Crystal record: Bi2GaS4I (C2/m)

Bi2GaS4I was derived from Bi2InS4I (C2/m; itself a constructed crystal) by replacing In by Ga.

How was it computed?
PBEsol: plane-wave DFT (GPAW), gave the structure
HSE06: hybrid DFT (VASP), at the PBEsol geometry
PET-MAD-S 1.6: machine-learned potential, relaxed for itself

Computing times, on virtual CPUs of a shared Intel Xeon server
Method | k-points | One run
PBEsol (GPAW) | 7×7×3 | 2.8 min on 4 CPUs
r2SCAN (VASP) | 7×7×3 | not given
HLE17 (VASP) | 7×7×3 | not given
HSE06 (VASP) | 4×4×2 | not given
PET-MAD-S 1.6 | n/a | under 1 s on 1 CPU
One run is the wall time to compute the 8-atom cell from scratch, at fixed geometry with those k-points, plus any analysis of its bands, orbitals and charges, which differs between methods.

A machine-learned potential finds that this structure, once disturbed, distorts and gains at least 25 meV per atom. Spin-orbit coupling is left out of the properties listed below, though the crystal holds Bi and I. The formation energy's elemental references include the I2 molecule and the S8 molecule.

Where are the atoms?
The crystal is monoclinic (C2/m). Its primitive cell in fractional coordinates:
a, b, c = 6.324, 6.324, 10.023 Å; α, β, γ = 116.07°, 116.07°, 35.69°
S 0.1571 0.1571 0.2516
S 0.8429 0.8429 0.7484
S 0.3893 0.3893 0.0616
S 0.6107 0.6107 0.9384
Ga 0 0 0
I 0.5 0.5 0.5
Bi 0.2018 0.2018 0.7814
Bi 0.7982 0.7982 0.2186

What is known of its stability?
At 0 K, PET-MAD-S 1.6 finds it unstable, with imaginary vibration at the zone centre (down to 65i cm⁻¹).

What does the calculation predict?
Band gap (eV): PBEsol gives 1.32, HSE06 gives 2.12
Formation energy (eV/atom): PBEsol gives −0.513, PET-MAD-S 1.6 gives −0.567
Volume per atom (Å³): PBEsol gives 25.93, PET-MAD-S 1.6 gives 26.59
Bulk modulus (GPa): PET-MAD-S 1.6 gives 32
Harmonic-mean electron mass (m_e): PBEsol gives 0.382

In PBEsol the gap is nearly direct; the valence edge is mainly I p; the conduction edge is mainly S p, Bi p and Ga s.